Relaxed structures: amorphous SiO2/HfO2 with an oxide layer of 50% B and 50% Sn

Each slab has the added oxide between SiO2 below and HfO2 above. Learned potentials melted, quenched and relaxed it. DFT then relaxed only its middle, for up to 12 steps.

A slab (B4Hf24O110Si24Sn4), relaxed in r2SCAN:
166
Lattice="10.5 0 0 0 10.5 0 0 0 29" pbc="T T F"
O 2.996 5.014 5.028
O 5.366 3.873 5.429
O 5.246 6.572 5.368
Si 4.455 5.193 5.731
O 0.257 4.085 5.992
O 7.318 8.254 5.963
Si 1.819 4.564 6.095
O 7.016 1.911 6.167
O 10.146 8.079 6.317
O 3.101 0.407 6.549
Si 5.887 7.631 6.453
O 2.465 3.141 6.617
Si 5.922 2.995 6.689
O 4.772 8.794 6.706
O 1.563 6.036 6.759
Si 8.675 8.676 6.801
O 8.685 10.321 6.85
O 2.119 8.527 7.135
Si 8.118 1.306 7.201
Si 0.922 7.451 7.198
Si 3.167 1.871 7.297
O 9.255 2.443 7.312
Si 3.418 9.474 7.282
O 4.739 2.2 7.445
Si 10.026 3.853 7.446
O 4.248 5.209 7.389
O 6.521 4.073 7.78
O 9.201 5.213 7.846
O 6.17 6.789 7.827
O 8.483 7.932 8.226
Si 5.619 5.339 8.299
O 7.323 1.287 8.616
O 0.644 3.569 8.6
Si 9.276 6.598 8.745
O 0.328 7.123 8.691
O 2.486 1.594 8.752
O 3.622 9.763 8.885
Si 2.665 0.281 9.702
O 9.112 0.011 9.903
O 5.387 5.187 9.863
O 1.228 10.037 9.898
Si 7.609 0.595 10.053
Si 0.412 3.38 10.217
O 8.785 6.402 10.236
O 6.62 9.897 10.547
Si 0.003 0.283 10.641
O 0.377 1.838 10.617
O 9.463 3.957 10.669
O 6.17 7.351 10.98
O 3.21 0.647 11.171
O 7.514 1.72 11.219
O 1.486 4.081 11.209
Si 5.928 5.785 11.259
Si 8.818 5.248 11.361
Si 6.706 8.705 11.663
O 7.274 5.013 11.757
O 5.276 1.991 11.943
O 8.249 8.562 12.103
B 6.565 1.679 12.205
O 10.35 10.299 12.159
Si 3.839 1.428 12.442
O 4.835 5.537 12.374
O 9.667 5.821 12.624
Si 1.819 3.854 12.789
O 2.969 2.717 12.883
O 5.83 8.955 12.991
Sn 9.456 7.645 13.277
B 0.562 9.999 13.285
O 6.893 1.213 13.448
O 2.269 5.238 13.48
O 3.949 0.434 13.721
O 0.568 3.377 13.702
O 0.533 8.692 13.719
O 1.242 0.493 13.898
B 8.059 1.213 14.143
Sn 4.045 5.672 14.098
O 8.839 2.305 14.152
Sn 4.681 9.275 14.507
O 8.354 0.108 14.913
Si 10.051 3.062 14.891
O 4.033 7.442 14.865
O 8.395 7.48 14.95
O 4.792 4.157 15.147
O 9.395 4.348 15.646
Sn 1.887 0.658 15.731
O 0.277 7.013 15.979
O 0.268 2.159 16.104
O 3.021 2.271 16.1
O 3.493 9.885 16.087
Si 3.75 3.683 16.287
Si 9.22 7.254 16.294
O 5.937 9.127 16.267
O 2.794 4.987 16.441
O 0.773 9.665 16.431
Hf 7.56 10.316 16.64
O 6.499 1.486 16.672
B 9.432 4.664 17.024
O 8.857 6.01 17.317
Hf 1.54 6.237 17.282
O 8.799 8.471 17.393
O 0.336 4.573 17.556
O 4.459 3.569 17.824
O 3.107 7.714 17.829
Hf 4.491 9.192 17.767
O 8.759 3.678 17.914
O 9.103 0.602 17.962
O 1.202 0.877 18.224
Hf 0.115 2.598 18.22
Hf 0.156 9.584 18.227
O 3.916 0.556 18.278
Hf 5.513 1.835 18.306
O 0.438 7.556 18.709
O 6.52 10.353 18.712
O 2.08 5.713 19.244
O 7.248 5.989 19.422
Hf 8.841 7.193 19.364
O 1.771 2.848 19.468
O 6.951 2.408 19.599
Hf 3.372 4.224 19.607
Hf 8.116 0.64 19.71
Hf 2.589 0.924 19.711
Hf 8.018 4.229 19.707
Hf 2.55 7.702 19.784
O 1.63 9.537 19.809
O 4.231 8.939 19.888
O 9.558 2.217 20.045
O 9.198 9.276 19.99
O 4.254 2.26 20.133
O 9.642 5.542 20.123
O 4.452 5.711 20.207
O 3.151 0.498 21.747
O 8.402 0.498 21.736
O 3.152 3.977 21.745
O 8.403 3.975 21.738
O 3.165 7.487 21.742
O 8.416 7.487 21.733
O 0.432 0.489 21.943
O 5.68 0.488 21.942
O 0.433 3.982 21.943
O 5.681 3.982 21.942
O 0.443 7.485 21.933
O 5.691 7.486 21.93
Hf 4.564 2.236 22.233
Hf 9.816 2.235 22.226
Hf 4.576 5.735 22.224
Hf 9.829 5.733 22.22
Hf 4.576 9.236 22.226
Hf 9.828 9.236 22.218
Hf 1.906 0.486 23.334
Hf 7.159 0.487 23.325
Hf 1.908 3.982 23.333
Hf 7.159 3.982 23.326
Hf 1.914 7.484 23.327
Hf 7.166 7.485 23.318
O 3.202 2.237 23.715
O 8.453 2.236 23.706
O 3.21 5.734 23.697
O 6.021 5.74 23.746
O 8.46 5.734 23.688
O 0.768 9.232 23.749
O 3.21 9.238 23.698
O 6.022 9.233 23.748
O 8.461 9.238 23.687
O 0.758 2.235 23.756
O 6.011 2.236 23.755
O 0.769 5.738 23.75

A slab (B4Hf24O110Si24Sn4), relaxed in r2SCAN:
166
Lattice="10.5 0 0 0 10.5 0 0 0 29" pbc="T T F"
O 10.183 8.895 5.158
O 0.717 1.18 5.381
O 9.416 6.224 5.429
O 10.373 3.712 5.507
O 7.665 4.291 5.779
O 4.187 0.811 5.876
O 5.076 3.48 5.921
Si 9.2 7.764 5.924
Si 0.645 10.102 5.853
O 7.568 8.087 5.978
O 2.205 9.547 6.009
O 2.51 2.918 6.058
Si 9.216 4.729 6.083
Si 0.905 2.618 6.184
O 4.89 8.663 6.331
Si 3.995 2.358 6.45
Si 6.223 4.49 6.527
O 5.842 6.102 6.488
Si 3.746 9.859 6.55
Si 6.169 7.696 6.787
O 10.27 10.38 7.187
O 9.73 7.758 7.459
O 9.373 4.705 7.713
O 0.59 2.769 7.804
O 4.166 2.169 8.07
O 6.368 3.982 8.055
Si 9.988 9.17 8.2
O 3.679 10.112 8.17
O 6.127 0.39 8.352
O 6.428 7.874 8.41
Si 10.389 3.931 8.726
Si 4.596 0.791 8.833
O 0.977 9.071 8.821
O 8.571 9.499 8.877
Si 5.379 4.339 9.336
O 1.122 4.815 9.292
O 3.78 4.769 9.264
Si 7.397 0.035 9.39
O 2.311 7.013 9.668
O 8 1.474 9.802
O 6.119 5.623 9.892
Si 6.293 7.194 9.87
O 9.717 3.349 10.027
Si 2.447 5.427 9.952
Si 1.583 8.379 10.138
O 4.338 0.94 10.403
O 5.548 3.198 10.452
O 4.937 7.823 10.458
O 6.763 9.878 10.722
O 7.587 7.318 10.838
Si 8.879 2.3 10.892
O 2.719 9.137 11.019
O 0.284 8.27 11.107
Si 5.001 2.031 11.393
O 2.452 5.297 11.605
Si 4.069 8.485 11.63
O 9.736 1.201 11.71
O 8.121 3.277 11.95
B 6.343 9.541 11.976
O 6.167 1.379 12.292
O 5.009 9.584 12.331
O 3.941 2.645 12.45
Si 7.74 7.358 12.444
O 3.771 7.314 12.713
Si 0.069 8.094 12.707
O 1.881 1.055 12.811
O 7.19 8.853 12.83
Si 2.557 6.279 12.911
O 9.25 7.208 12.919
O 7.018 6.115 13.21
O 1.256 7.156 13.224
Sn 0.053 0.864 13.464
Si 2.911 2.043 13.51
Sn 7.261 2.451 13.485
O 10.426 9.437 13.575
O 1.976 3.273 14.136
O 8.962 1.864 14.339
O 2.711 5.503 14.333
O 6.288 3.868 14.512
Si 6.72 5.489 14.677
O 3.495 1.469 14.924
B 2.043 4.472 14.869
O 6.396 1.207 15.031
O 5.412 6.292 15.222
O 6.087 9.39 15.402
O 0.578 1.333 15.528
B 6.851 10.49 15.569
O 7.842 5.578 15.829
O 1.513 4.309 16.121
O 8.004 0.044 16.322
Hf 2.288 2.35 16.26
Hf 9.296 1.859 16.414
Hf 5.779 2.589 16.468
O 4.034 3.565 16.49
Sn 5.756 7.783 16.456
O 7.714 3.126 16.657
O 3.981 7.3 17.188
O 2.009 8.689 17.419
B 2.635 7.519 17.484
O 10.102 3.261 17.692
Hf 7.908 4.891 17.836
O 6.288 6.247 17.809
O 2.151 1.207 17.891
O 6.191 1.183 17.911
O 2.185 6.283 17.896
Hf 4.182 5.254 18.039
O 9.597 5.936 18.044
O 9.482 8.834 18.036
O 9.559 0.814 18.163
O 6.119 8.797 18.178
O 5.725 3.78 18.318
Hf 0.826 4.858 18.489
Hf 0.741 9.855 18.461
Hf 7.826 10.001 18.462
O 2.827 3.929 18.756
O 8.003 3.383 19.406
Hf 6.201 2.245 19.624
Hf 9.64 7.408 19.63
Hf 2.457 2.158 19.686
Hf 9.639 2.26 19.66
Sn 6.28 7.293 19.673
O 4.604 6.099 19.858
O 0.669 8.678 19.923
O 4.33 1.441 20.029
O 0.743 3.386 19.958
O 7.817 6.014 19.994
O 7.848 8.608 19.962
O 0.843 0.831 20.073
O 7.766 0.864 20.054
O 0.574 5.976 20.102
O 2.56 2.038 21.749
O 6.059 2.036 21.75
O 2.558 7.288 21.748
O 6.062 7.285 21.745
O 9.57 7.29 21.748
O 9.565 2.04 21.751
O 2.556 4.761 21.946
O 6.058 4.758 21.942
O 9.56 4.761 21.942
O 2.561 10.011 21.949
O 6.059 10.008 21.943
O 9.562 10.011 21.948
Hf 0.811 0.626 22.235
Hf 4.309 0.624 22.234
Hf 7.809 0.623 22.235
Hf 0.808 5.878 22.232
Hf 4.307 5.873 22.228
Hf 7.808 5.873 22.23
Hf 2.555 3.288 23.334
Hf 6.056 3.287 23.334
Hf 9.559 3.29 23.335
Hf 2.56 8.537 23.334
Hf 6.059 8.534 23.332
Hf 9.562 8.539 23.336
O 0.809 1.996 23.707
O 4.308 1.991 23.707
O 7.805 1.991 23.706
O 0.809 7.244 23.708
O 4.311 7.239 23.701
O 7.81 7.241 23.701
O 0.805 4.438 23.761
O 4.308 4.433 23.756
O 7.808 4.434 23.757
O 0.811 9.687 23.765
O 4.311 9.681 23.759
O 7.808 9.683 23.76

A slab (B4Hf24O110Si24Sn4), relaxed in r2SCAN:
166
Lattice="10.5 0 0 0 10.5 0 0 0 29" pbc="T T F"
O 1.71 0.561 5.19
O 2.025 3.406 5.318
O 8.828 3.955 5.629
O 2.77 6.049 5.58
O 9.518 6.581 5.57
O 4.935 7.755 5.693
O 2.35 8.626 5.698
O 10.242 9.147 5.664
Si 1.447 2 5.911
O 10.325 1.927 6.034
Si 1.227 9.735 6.033
O 7.623 1.511 6.139
Si 3.375 7.465 6.148
O 7.717 8.217 6.245
Si 2.111 4.739 6.294
Si 8.882 2.516 6.406
Si 9.522 5.212 6.412
Si 9.323 7.994 6.352
Si 6.15 8.318 6.664
O 0.576 4.932 6.792
O 5.924 9.937 6.757
Si 6.875 0.625 7.305
O 2.175 1.933 7.368
O 3.033 4.495 7.589
O 1.116 10.161 7.623
O 8.635 5.38 7.78
O 3.365 7.484 7.774
O 9.944 7.774 7.858
O 8.842 2.826 8.004
O 5.944 7.46 8.044
O 8.086 10.448 8.15
O 5.98 1.523 8.297
Si 1.67 0.915 8.521
Si 8.258 4.146 8.755
Si 4.543 7.228 8.863
O 6.67 3.954 8.979
Si 3.405 4.601 9.149
O 3.127 0.216 9.175
O 5.896 9.719 9.304
Si 5.774 2.718 9.403
O 4.518 5.741 9.442
Si 9.901 7.681 9.447
O 4.212 3.214 9.583
Si 7.514 9.779 9.637
O 0.875 1.593 9.693
O 2.028 5.139 9.849
O 8.608 8.578 9.901
Si 4.326 9.868 9.887
O 9.914 6.123 9.996
O 0.953 7.856 10.033
O 4.098 8.259 10.035
O 8.664 3.957 10.348
Si 0.996 6.236 10.507
O 6.566 2.326 10.796
O 9.149 1.515 10.909
Si 0.234 1.506 11.172
O 7.304 10.312 11.186
Si 8.111 2.725 11.269
O 4.596 0.014 11.358
O 0.741 0.225 11.984
O 0.672 2.84 12.033
O 1.209 6.023 12.06
Si 6.003 10.405 12.147
O 8.238 2.91 12.884
O 5.981 1.23 13.148
O 6.122 9.138 13.134
O 5.69 4.024 13.218
B 0.695 2.963 13.373
O 0.891 8.427 13.539
O 5.484 6.642 13.59
O 9.082 5.946 13.817
Sn 0.492 6.328 13.821
Sn 0.226 10.322 13.838
Si 5.307 2.558 13.897
O 8.771 10.465 13.874
O 1.044 4.149 14
O 3.728 8.68 13.985
O 3.724 2.641 14.126
Si 5.25 8.192 14.1
O 0.422 1.949 14.286
Si 5.862 5.245 14.268
Sn 7.94 1.66 14.417
O 2.341 6.226 14.765
B 8.357 6.134 14.949
Hf 2.863 4.222 15.049
O 7.232 5.313 15.145
Sn 2.217 8.266 15.148
O 6.261 2.454 15.23
O 4.827 4.858 15.527
O 1.456 10.2 15.533
O 0.336 7.437 15.735
O 5.694 8.233 15.655
O 8.5 7.174 15.815
O 8.919 1.817 16.091
B 9.604 7.952 16.061
O 9.918 4.685 16.246
Hf 0.097 2.792 16.335
O 2.08 3.34 16.511
O 9.437 9.201 16.566
O 3.058 8.614 16.989
Hf 5.851 4.662 17.425
Hf 4.96 7.855 17.425
B 10.153 4.992 17.565
Hf 1.908 10.274 17.578
O 0.377 1.266 17.834
O 4.027 6.059 17.791
O 6.611 6.43 17.82
O 3.442 0.87 17.956
O 10.393 6.213 18.038
O 7.416 0.564 18.129
Hf 9.178 10.26 18.212
O 7.193 3.544 18.294
O 10.26 3.801 18.32
O 4.568 3.696 18.704
O 0.718 9.181 18.772
O 5.797 8.678 18.933
O 8.715 8.662 19.3
Hf 7.187 1.959 19.433
Hf 3.649 2.04 19.513
Hf 3.508 5.335 19.567
Hf 7.117 7.337 19.622
Hf 0.043 7.407 19.588
Hf 0.479 2.469 19.679
O 2.207 3.612 19.702
O 9.109 1.328 19.965
O 1.867 1.068 20.083
O 5.416 1.288 20.101
O 1.852 6.387 20.059
O 5.368 6.068 20.152
O 8.861 6.298 20.161
O 0.142 2.323 21.735
O 3.648 2.319 21.741
O 7.149 2.326 21.746
O 0.148 7.569 21.731
O 3.657 7.567 21.736
O 7.164 7.574 21.74
O 0.152 5.041 21.933
O 3.654 5.04 21.937
O 7.153 5.047 21.943
O 0.15 10.295 21.925
O 3.656 10.292 21.928
O 7.154 10.296 21.935
Hf 1.901 0.907 22.214
Hf 5.404 0.91 22.227
Hf 8.901 0.914 22.22
Hf 1.903 6.154 22.218
Hf 5.404 6.158 22.225
Hf 8.906 6.162 22.222
Hf 0.149 3.57 23.324
Hf 3.649 3.569 23.328
Hf 7.151 3.576 23.333
Hf 0.154 8.823 23.315
Hf 3.655 8.821 23.319
Hf 7.159 8.824 23.325
O 1.894 2.273 23.689
O 5.396 2.276 23.702
O 8.902 2.281 23.698
O 1.903 7.526 23.684
O 5.409 7.527 23.695
O 8.913 7.53 23.697
O 1.904 9.967 23.739
O 5.404 9.967 23.749
O 8.906 9.974 23.747
O 1.901 4.717 23.752
O 5.398 4.72 23.757
O 8.903 4.724 23.753

A slab (B4Hf24O110Si24Sn4), relaxed in r2SCAN:
166
Lattice="10.5 0 0 0 10.5 0 0 0 29" pbc="T T F"
O 8.546 9.016 5.126
O 9.991 1.163 5.323
O 8.214 6.169 5.356
O 1.482 3.083 5.751
O 9.409 3.753 5.769
Si 7.879 7.685 5.889
Si 9.007 10.452 5.878
O 6.736 4.058 5.952
O 2.165 5.665 6.035
O 6.249 7.796 6.045
O 7.59 0.715 6.094
Si 10.462 2.546 6.112
Si 8.198 4.75 6.199
O 3.49 7.952 6.338
O 4.088 3.887 6.372
Si 2.477 4.132 6.519
O 5.176 10.099 6.561
Si 4.969 8.501 6.783
Si 2.273 7.023 6.933
Si 5.566 3.624 7
O 0.841 7.789 6.982
Si 6.334 0.602 7.113
O 9.816 9.944 7.203
O 5.664 2.043 7.313
O 8.616 7.689 7.327
O 10.492 2.224 7.695
Si 10.016 8.405 7.704
O 8.33 4.993 7.815
O 2.137 4.033 8.104
O 5.89 4.426 8.399
O 4.992 8.235 8.372
O 6.987 0.029 8.478
O 2.608 6.528 8.458
Si 7.31 4.896 9.079
Si 0.027 1.656 9.24
Si 1.951 5.211 9.157
O 10.354 8.425 9.295
O 0.351 5.354 9.456
O 9.22 0.764 9.618
O 6.958 6.414 9.594
O 1.412 0.916 9.665
Si 7.777 0.088 9.85
Si 4.253 8.469 9.825
O 2.891 9.364 9.765
O 10.489 2.905 10.245
O 8.321 4.31 10.231
O 7.815 9.008 10.211
O 2.862 4.807 10.417
Si 9.957 4.394 10.457
Si 2.567 0.249 10.581
O 3.978 1.099 10.712
O 3.961 7.159 10.724
Si 7.529 7.488 10.661
O 5.263 9.378 10.697
O 6.798 0.976 10.801
Si 10.206 8.141 10.889
O 9.024 7.024 11.099
Si 5.349 0.391 11.274
Si 3.658 5.753 11.46
O 0.972 7.311 11.495
O 9.941 9.454 11.796
O 10.498 4.814 11.937
O 5.118 5.16 11.888
O 6.594 7.427 11.966
O 2.111 10.472 12.129
Si 0.949 6.011 12.48
O 2.561 5.792 12.694
Si 6.066 6.14 12.803
O 5.391 0.344 12.88
O 7.432 5.455 13.39
O 7.606 10.186 13.364
B 2.139 10.22 13.476
B 6.284 10.071 13.631
Sn 9.505 9.876 13.678
O 5.042 6.685 13.885
O 0.335 6.329 13.958
O 1.124 9.325 13.972
O 3.007 0.185 14.389
O 10.16 1.106 14.414
O 5.703 9.298 14.601
Sn 8.491 6.4 14.734
O 9.291 8.196 14.82
Hf 1.284 7.718 15.178
B 9.724 2.065 15.303
O 3.206 8.107 15.535
O 0.126 3.125 15.617
Sn 4.927 7.035 15.771
Hf 4.379 10.285 15.776
O 8.537 1.998 15.938
B 10.479 4.448 15.984
O 9.217 5.056 15.957
O 5.837 1.044 16.072
O 6.848 6.291 16.053
O 4.039 5.253 16.215
O 3.481 2.389 16.47
O 1.037 5.206 16.458
O 0.63 8.414 16.827
Si 4.234 3.792 16.905
O 5.358 8.635 17.046
O 5.841 3.619 17.237
Hf 7.109 1.847 17.272
O 3.269 10.476 17.765
Hf 7.107 5.384 17.892
O 8.3 10.498 17.901
Hf 2.248 2.023 18.142
O 2.697 7.224 18.148
O 8.177 3.646 18.155
O 7.996 7.348 18.155
O 3.305 3.9 18.28
Hf 1.708 9.113 18.307
Hf 1.857 5.327 18.354
Sn 6.882 9.103 18.359
O 0.75 0.543 18.465
O 0.795 3.351 18.706
O 5.506 6.052 18.736
O 6.009 0.694 18.753
O 0.086 5.737 19.227
Hf 9.542 0.122 19.52
Hf 9.516 3.808 19.592
Hf 4.138 7.15 19.63
O 0.183 8.77 19.57
Hf 4.362 0.083 19.65
Hf 9.342 7.234 19.662
O 5.472 8.784 19.746
O 3.066 1.659 19.908
O 8.806 1.924 20.035
O 8.19 5.455 20.026
O 2.96 9.01 20.047
O 2.852 5.661 20.146
O 8.204 9.048 20.095
O 4.199 0.201 21.728
O 9.451 0.204 21.736
O 4.198 3.705 21.729
O 9.448 3.707 21.736
O 4.2 7.204 21.728
O 9.451 7.203 21.735
O 1.672 0.209 21.927
O 6.924 0.211 21.927
O 1.67 3.708 21.925
O 6.923 3.71 21.928
O 1.673 7.207 21.926
O 6.924 7.21 21.929
Hf 2.786 1.959 22.212
Hf 8.038 1.959 22.219
Hf 2.787 5.458 22.213
Hf 8.038 5.459 22.221
Hf 2.788 8.958 22.213
Hf 8.039 8.959 22.22
Hf 0.203 0.208 23.32
Hf 5.451 0.207 23.313
Hf 0.203 3.708 23.319
Hf 5.451 3.708 23.314
Hf 0.203 7.207 23.319
Hf 5.451 7.208 23.314
O 1.349 1.959 23.74
O 4.156 1.956 23.683
O 6.597 1.958 23.741
O 9.408 1.959 23.692
O 1.351 5.457 23.739
O 4.158 5.46 23.684
O 6.598 5.458 23.741
O 9.409 5.46 23.695
O 1.35 8.959 23.739
O 4.158 8.956 23.686
O 6.598 8.96 23.741
O 9.41 8.955 23.693

A slab (B4Hf24O110Si24Sn4), relaxed in r2SCAN:
166
Lattice="10.5 0 0 0 10.5 0 0 0 29" pbc="T T F"
O 1.194 2.421 5.23
O 9.444 0.815 5.59
O 1.853 4.984 5.613
O 3.773 2.955 5.655
O 1.628 7.661 5.708
Si 2.246 3.444 5.948
O 3.962 6.274 5.934
O 5.391 8.342 5.864
O 7.312 9.922 5.889
O 5.031 0.62 6.004
O 1.341 10.381 6.009
Si 0.433 1.247 6.052
O 9.752 8.802 6.178
Si 2.404 6.354 6.303
O 6.418 5.698 6.435
Si 0.856 8.887 6.446
Si 8.786 10.09 6.441
Si 5.823 9.786 6.478
Si 4.861 2.137 6.562
O 6.269 3.005 6.574
Si 5.295 6.881 6.578
Si 6.443 4.4 7.427
O 2.088 3.343 7.547
O 0.125 1.775 7.555
O 2.34 6.485 7.932
O 1.108 8.76 8.044
O 4.353 1.982 8.114
O 5.719 9.681 8.106
O 8.699 10.322 8.057
O 5.27 7.155 8.18
O 5.158 4.375 8.423
Si 0.986 2.712 8.535
O 7.704 4.504 8.458
Si 1.553 7.498 8.945
Si 5.941 8.342 9.035
O 0.121 3.906 9.182
Si 4.45 3.132 9.281
O 7.5 8.496 9.529
Si 8.235 9.987 9.533
O 1.446 1.607 9.614
O 0.425 6.563 9.6
O 7.164 0.605 9.982
Si 7.792 4.591 10.108
O 3.131 3.497 10.157
O 2.429 8.052 10.157
Si 0.127 5.128 10.255
O 5.002 8.416 10.313
O 5.42 2.513 10.444
O 9.503 10.108 10.497
O 7.901 3.078 10.667
O 9.105 5.309 10.673
Si 6.837 1.895 10.862
O 6.661 5.474 10.909
Sn 2.002 2.215 11.357
O 1.042 4.791 11.633
Si 2.072 8.454 11.672
O 1.244 9.8 11.728
Si 4.95 8.622 11.877
Si 10.285 10.471 11.871
O 0.208 1.538 12.117
O 5.658 10.03 12.134
O 3.272 1.079 12.379
O 6.939 1.449 12.443
Si 6.575 6.08 12.428
O 1.199 7.29 12.365
O 3.459 8.632 12.467
O 5.722 7.426 12.567
B 6.541 0.212 12.869
Si 1.399 5.801 12.934
O 8.029 6.532 13.045
O 9.363 9.68 12.972
O 3.531 3.24 13.058
B 3.904 1.886 13.243
O 5.614 5.011 13.219
O 2.932 5.619 13.486
Si 4.153 4.585 13.788
Sn 8.773 8.103 14.011
O 7.013 10.125 14.049
O 0.307 5.77 14.121
O 4.754 1.503 14.251
O 8.383 1.429 14.788
B 7.373 0.548 15.01
O 9.545 3.392 15.054
O 10.421 8.455 15.1
B 8.396 2.748 15.221
O 4.473 4.137 15.325
O 7.857 7.675 15.709
O 7.245 3.333 15.769
Sn 0.067 4.866 15.832
Hf 5.295 2.462 15.909
O 1.756 3.916 16.002
O 1.282 0.099 16.206
O 6.647 0.586 16.171
Si 0.208 9.413 16.326
O 9.091 5.359 17.247
O 9.338 9.749 17.228
O 3.714 2.075 17.298
O 1.079 5.777 17.629
Hf 7.608 7.286 17.586
O 0.91 8.569 17.575
O 6.467 5.615 17.682
O 3.632 5.732 17.731
O 3.539 9.093 17.706
Hf 2.427 0.492 17.823
O 8.761 2.09 17.77
O 6.179 2.423 17.803
Hf 2.4 3.959 17.865
O 6.643 9.078 17.896
Sn 7.682 0.375 17.969
O 1.239 2.186 18.043
Hf 7.656 3.882 17.953
Hf 2.525 7.359 18.16
O 9.12 7.41 18.986
Hf 10.288 5.646 19.199
Hf 5.086 5.653 19.234
Hf 5.048 9.133 19.217
Hf 10.265 9.13 19.241
Hf 4.942 2.146 19.312
Hf 10.194 2.116 19.255
O 3.888 0.425 19.38
O 3.911 3.848 19.359
O 9.154 3.941 19.402
O 1.196 0.163 19.525
O 9.106 0.291 19.534
O 6.408 0.463 19.624
O 1.2 4.102 19.639
O 6.398 7.325 19.648
O 3.905 7.418 19.613
O 6.475 3.973 19.711
O 1.153 7.371 19.732
O 5.288 2.149 21.338
O 0.038 2.151 21.337
O 0.036 5.652 21.335
O 5.286 5.652 21.337
O 5.286 9.15 21.336
O 0.037 9.153 21.335
O 2.566 2.143 21.533
O 7.815 2.145 21.534
O 2.565 5.642 21.532
O 7.815 5.643 21.535
O 2.565 9.143 21.532
O 7.815 9.143 21.532
Hf 1.452 0.394 21.821
Hf 6.702 0.393 21.82
Hf 1.452 3.893 21.821
Hf 6.702 3.895 21.822
Hf 1.453 7.394 21.819
Hf 6.702 7.394 21.821
Hf 4.038 2.143 22.923
Hf 9.289 2.144 22.922
Hf 4.037 5.643 22.922
Hf 9.289 5.644 22.921
Hf 4.038 9.142 22.921
Hf 9.288 9.143 22.921
O 0.084 0.398 23.294
O 2.893 0.393 23.347
O 5.334 0.395 23.293
O 8.143 0.394 23.345
O 0.084 3.899 23.291
O 2.892 3.892 23.347
O 5.333 3.898 23.294
O 8.143 3.893 23.349
O 0.084 7.399 23.292
O 2.893 7.392 23.345
O 5.333 7.398 23.294
O 8.144 7.393 23.346
